Relaxed structures: Pnnm RuP2(101) on Fd-3m Ge(110)

2 cells of RuP2(101) on 3 of Ge(110), with [10-1] along [001]; the film is strained by +1.9% and −3.5% in the plane and +0.2% along its normal. The learned potential PET-MAD placed the film on the substrate, for up to three pairs of terminations. DFT then relaxed up to 6 Å on each side of the interface, with the rest of the substrate held and the rest of the film rigid, and the same atoms of each slab alone.

The interface (66 Ge, 6 H, 72 P and 36 Ru atoms), relaxed in r2SCAN+rVV10:
180
Lattice="0 5.658 0 -12.0024 0 0 0 0 57.6" pbc="T T F"
H -11.991 1.942 6.731
H -7.991 1.942 6.731
H -3.99 1.942 6.731
H -10.001 5.136 6.728
H -6 5.136 6.728
H -1.999 5.136 6.728
Ge -11.999 2.852 7.973
Ge -7.998 2.852 7.973
Ge -3.997 2.852 7.973
Ge -9.998 4.229 7.973
Ge -5.997 4.229 7.973
Ge -1.997 4.229 7.973
Ge -9.998 0.001 9.945
Ge -5.998 0.001 9.945
Ge -1.997 0.001 9.945
Ge -11.998 1.418 9.945
Ge -7.998 1.418 9.945
Ge -3.997 1.418 9.945
Ge -12.001 2.829 11.947
Ge -8 2.829 11.947
Ge -3.999 2.829 11.947
Ge -9.999 4.246 11.947
Ge -5.999 4.246 11.947
Ge -1.998 4.246 11.947
Ge -10.002 0 13.948
Ge -6.001 0 13.948
Ge -2 0 13.948
Ge -8.002 1.415 13.948
Ge -4.001 1.415 13.948
Ge 0 1.415 13.948
Ge -8.002 2.829 15.948
Ge -4.001 2.829 15.948
Ge 0 2.829 15.948
Ge -10.002 4.244 15.948
Ge -6.001 4.244 15.948
Ge -2 4.244 15.948
Ge -10.002 0 17.949
Ge -6.001 0 17.949
Ge -2 0 17.949
Ge -8.002 1.415 17.949
Ge -4.001 1.415 17.949
Ge 0 1.415 17.949
Ge -8.002 2.829 19.949
Ge -4.001 2.829 19.949
Ge 0 2.829 19.949
Ge -10.002 4.244 19.949
Ge -6.001 4.244 19.949
Ge -2 4.244 19.949
Ge -10.002 0 21.949
Ge -6.001 0 21.949
Ge -2 0 21.949
Ge -8.002 1.415 21.949
Ge -4.001 1.415 21.949
Ge 0 1.415 21.949
Ge -3.99 2.84 23.945
Ge -10.005 4.23 23.945
Ge -6.024 4.247 23.943
Ge -2.007 4.234 23.948
Ge -8.022 2.826 23.95
Ge -0.016 2.806 23.973
Ge -5.99 0.158 25.814
Ge -0.046 1.248 25.903
Ge -3.962 1.444 25.949
Ge -9.993 5.631 25.948
Ge -8.039 1.497 26.017
Ge -2.047 5.527 26.01
Ge -5.806 4.436 27.738
Ge -0.042 2.603 27.895
Ge -7.904 3.139 27.93
Ge -10.224 4.242 27.997
Ge -4.133 2.655 28.053
Ge -2.122 4.104 28.089
P -11.376 5.358 29.841
P -5.533 5.391 29.894
P -7.039 2.476 29.984
P -0.982 2.565 30.158
Ru -10.783 1.875 30.435
Ru -4.761 1.899 30.395
Ru -1.709 4.717 30.442
Ru -7.721 4.658 30.537
P -2.59 1.135 30.609
P -3.954 4.033 30.744
P -8.555 1.131 30.76
P -9.933 4.015 30.858
P -11.53 1.189 32.482
P -5.521 1.186 32.472
P -6.969 4.003 32.519
P -0.976 4.026 32.515
Ru -7.768 0.524 32.93
Ru -1.742 0.542 32.908
Ru -10.753 3.343 32.946
Ru -4.737 3.347 32.918
P -8.522 2.668 33.346
P -2.528 2.669 33.332
P -9.98 5.507 33.338
P -3.982 5.508 33.319
P -11.517 2.592 35.023
P -5.516 2.592 35.023
P -6.988 5.431 35.029
P -0.987 5.431 35.029
Ru -7.755 1.924 35.441
Ru -1.754 1.924 35.441
Ru -10.754 4.752 35.442
Ru -4.753 4.752 35.442
P -9.988 1.252 35.861
P -3.987 1.252 35.861
P -8.521 4.07 35.853
P -2.519 4.07 35.853
P -6.988 1.146 37.549
P -0.987 1.146 37.549
P -11.517 3.965 37.544
P -5.516 3.965 37.544
Ru -10.754 0.467 37.962
Ru -4.753 0.467 37.962
Ru -7.755 3.296 37.961
Ru -1.754 3.296 37.961
P -9.988 2.624 38.381
P -3.987 2.624 38.381
P -8.521 5.442 38.373
P -2.519 5.442 38.373
P -6.988 2.519 40.069
P -0.987 2.519 40.069
P -11.517 5.337 40.064
P -5.516 5.337 40.064
Ru -10.754 1.839 40.482
Ru -4.753 1.839 40.482
Ru -7.755 4.669 40.482
Ru -1.754 4.669 40.482
P -8.521 1.157 40.893
P -2.519 1.157 40.893
P -9.988 3.997 40.901
P -3.987 3.997 40.901
P -11.517 1.052 42.584
P -5.516 1.052 42.584
P -6.988 3.891 42.59
P -0.987 3.891 42.59
Ru -7.755 0.384 43.002
Ru -1.754 0.384 43.002
Ru -10.754 3.212 43.003
Ru -4.753 3.212 43.003
P -8.521 2.529 43.414
P -2.519 2.529 43.414
P -9.988 5.37 43.422
P -3.987 5.37 43.422
P -11.517 2.425 45.105
P -5.516 2.425 45.105
P -6.988 5.264 45.11
P -0.987 5.264 45.11
Ru -7.755 1.756 45.522
Ru -1.754 1.756 45.522
Ru -10.754 4.584 45.523
Ru -4.753 4.584 45.523
P -9.988 1.084 45.942
P -3.987 1.084 45.942
P -8.521 3.902 45.934
P -2.519 3.902 45.934
P -6.974 1.027 47.624
P -0.973 1.027 47.624
P -11.533 3.854 47.62
P -5.531 3.854 47.62
Ru -10.759 0.34 48.014
Ru -4.758 0.34 48.014
Ru -7.747 3.169 48.014
Ru -1.746 3.169 48.014
P -9.992 2.507 48.441
P -3.991 2.507 48.441
P -8.516 5.336 48.437
P -2.514 5.336 48.437
P -6.96 2.531 50.339
P -0.959 2.531 50.339
P -11.545 5.359 50.336
P -5.544 5.359 50.336
Ru -10.682 1.845 50.446
Ru -4.68 1.845 50.446
Ru -7.826 4.676 50.443
Ru -1.825 4.676 50.443
P -8.551 1.12 50.893
P -2.55 1.12 50.893
P -9.956 3.947 50.883
P -3.954 3.947 50.883

The strained slab of Pnnm RuP2(101) alone (72 P and 36 Ru atoms), relaxed in r2SCAN+rVV10:
108
Lattice="0 5.658 0 -12.0024 0 0 0 0 34.56" pbc="T T F"
P -6.984 2.442 6.84
P -0.983 2.442 6.84
P -11.566 5.271 6.838
P -5.565 5.271 6.838
Ru -10.848 1.718 7.244
Ru -4.847 1.718 7.244
Ru -7.703 4.547 7.243
Ru -1.702 4.547 7.243
P -8.56 1.057 7.463
P -2.559 1.056 7.463
P -9.991 3.886 7.463
P -3.99 3.886 7.463
P -11.559 1.145 9.294
P -5.558 1.145 9.294
P -6.993 3.976 9.295
P -0.992 3.976 9.295
Ru -7.784 0.492 9.716
Ru -1.783 0.492 9.716
Ru -10.768 3.32 9.717
Ru -4.767 3.32 9.717
P -8.547 2.644 10.131
P -2.546 2.644 10.131
P -10.006 5.472 10.133
P -4.004 5.472 10.133
P -11.54 2.558 11.816
P -5.539 2.558 11.816
P -7.011 5.397 11.821
P -1.009 5.397 11.821
Ru -7.778 1.889 12.233
Ru -1.777 1.889 12.233
Ru -10.776 4.717 12.234
Ru -4.775 4.717 12.234
P -8.543 4.035 12.645
P -2.542 4.035 12.645
P -10.011 1.217 12.653
P -4.01 1.217 12.653
P -7.011 1.111 14.341
P -1.009 1.111 14.341
P -11.54 3.93 14.336
P -5.539 3.93 14.336
Ru -10.776 0.432 14.754
Ru -4.775 0.432 14.754
Ru -7.778 3.262 14.753
Ru -1.777 3.262 14.753
P -10.011 2.59 15.173
P -4.01 2.59 15.173
P -8.543 5.407 15.165
P -2.542 5.407 15.165
P -7.011 2.484 16.861
P -1.009 2.484 16.861
P -11.54 5.303 16.856
P -5.539 5.303 16.856
Ru -10.776 1.804 17.274
Ru -4.775 1.804 17.274
Ru -7.778 4.634 17.273
Ru -1.777 4.634 17.273
P -8.543 1.122 17.685
P -2.542 1.122 17.685
P -10.011 3.962 17.693
P -4.01 3.962 17.693
P -11.54 1.017 19.376
P -5.539 1.017 19.376
P -7.011 3.856 19.382
P -1.009 3.856 19.382
Ru -7.778 0.349 19.794
Ru -1.777 0.349 19.794
Ru -10.776 3.177 19.795
Ru -4.775 3.177 19.795
P -8.543 2.495 20.206
P -2.542 2.495 20.206
P -10.011 5.335 20.214
P -4.01 5.335 20.214
P -11.54 2.39 21.897
P -5.539 2.39 21.897
P -7.011 5.229 21.902
P -1.009 5.229 21.902
Ru -7.778 1.721 22.314
Ru -1.777 1.721 22.314
Ru -10.776 4.55 22.315
Ru -4.775 4.55 22.315
P -10.011 1.049 22.734
P -4.01 1.049 22.734
P -8.543 3.867 22.726
P -2.542 3.867 22.726
P -6.996 0.992 24.416
P -0.995 0.992 24.416
P -11.555 3.819 24.412
P -5.554 3.819 24.412
Ru -10.781 0.305 24.806
Ru -4.78 0.305 24.806
Ru -7.769 3.135 24.805
Ru -1.768 3.135 24.805
P -10.014 2.472 25.233
P -4.013 2.472 25.233
P -8.538 5.301 25.229
P -2.537 5.301 25.229
P -6.983 2.497 27.131
P -0.982 2.497 27.131
P -11.568 5.324 27.128
P -5.567 5.324 27.128
Ru -10.704 1.81 27.238
Ru -4.703 1.81 27.238
Ru -7.849 4.641 27.235
Ru -1.848 4.641 27.235
P -8.573 1.085 27.685
P -2.572 1.085 27.685
P -9.978 3.912 27.675
P -3.977 3.912 27.675
